Relaxed surfaces of BaSb2Te4 (R-3m)

Miller indices refer to the conventional cell with roughly a = 4.5 Å, c = 41.8 Å. A slab's termination, or an adsorbate's site, needn't be the most stable one. Unless it was free, the lattice is the bulk crystal's, which may come from another functional.

A (0001) slab (BaSb2Te4), relaxed in r2SCAN:
7
Lattice="4.4721 0 0 -2.236 3.8729 0 0 0 27.4543" pbc="T T F"
Te 0 0 7.908
Sb 0 2.582 9.502
Te 2.236 1.291 11.463
Ba 0 0 13.727
Te 0 2.582 15.992
Sb 2.236 1.291 17.952
Te 0 0 19.546
